Relaxed point defects in PtNi5Zn2 (I4/mmm)

Each is one defect in a periodic cell, named by the atoms that it adds and removes. Nearby atoms may have rearranged, and its site needn't be the most stable one. Unless it was free, the lattice is the bulk crystal's, which may come from another functional.

One Ni vacancy (Ni39Pt8Zn16, net moment 22.5 μB), relaxed in r2SCAN:
63
Lattice="-10.1675 0 0 0 -10.1675 0 5.0838 5.0838 7.3014" pbc="T T T"
Zn -7.645 -10.133 0.047
Zn -10.133 -7.645 0.047
Pt 0.002 0.002 0.036
Ni -6.326 -8.871 1.825
Ni -1.254 -6.372 1.825
Ni -8.871 -6.326 1.825
Ni -6.343 -6.343 1.824
Ni -3.801 -6.347 1.825
Ni -6.347 -3.801 1.825
Ni -3.813 -3.813 1.825
Ni -1.279 -3.825 1.825
Ni 1.271 -3.813 1.825
Ni -6.372 -1.254 1.825
Ni -3.825 -1.279 1.825
Ni -1.283 -1.283 1.827
Ni 1.245 -1.3 1.826
Ni -1.3 1.245 1.826
Ni -3.813 1.271 1.825
Pt -7.627 -7.627 3.615
Zn 2.508 0.019 3.604
Zn 0.019 2.508 3.604
Zn -5.076 -7.614 3.657
Zn -7.614 -5.076 3.657
Ni -5.071 -5.071 3.654
Zn -2.537 -5.086 3.657
Ni 0.003 -5.099 3.653
Zn -0.005 -2.563 3.658
Zn -5.086 -2.537 3.657
Pt -2.55 -2.55 3.653
Pt 2.543 -2.534 3.653
Ni -5.099 0.003 3.653
Zn -2.563 -0.005 3.658
Ni -0.031 -0.031 3.654
Pt -2.534 2.543 3.653
Ni 1.266 1.266 5.445
Ni -3.805 -6.344 5.487
Ni -6.344 -3.805 5.487
Ni -3.808 -3.808 5.507
Ni -1.272 -3.818 5.481
Ni 1.277 -3.819 5.476
Ni -3.818 -1.272 5.481
Ni -1.271 -1.271 5.476
Ni 1.276 -1.27 5.471
Ni 3.813 -1.271 5.476
Ni -3.819 1.277 5.476
Ni -1.27 1.276 5.471
Ni 3.802 1.264 5.465
Ni -1.271 3.813 5.476
Ni 1.264 3.802 5.465
Ni 3.813 3.813 5.476
Pt -0.007 -5.085 7.299
Ni -2.511 -2.511 7.299
Zn 0.021 -2.536 7.294
Ni 2.557 -2.544 7.299
Pt -5.085 -0.007 7.299
Zn -2.536 0.021 7.294
Pt 0.008 0.008 7.299
Zn 2.544 -0.004 7.295
Zn -0.004 2.544 7.295
Ni 2.529 2.529 7.299
Zn 5.072 2.534 7.296
Ni -2.544 2.557 7.299
Zn 2.534 5.072 7.296
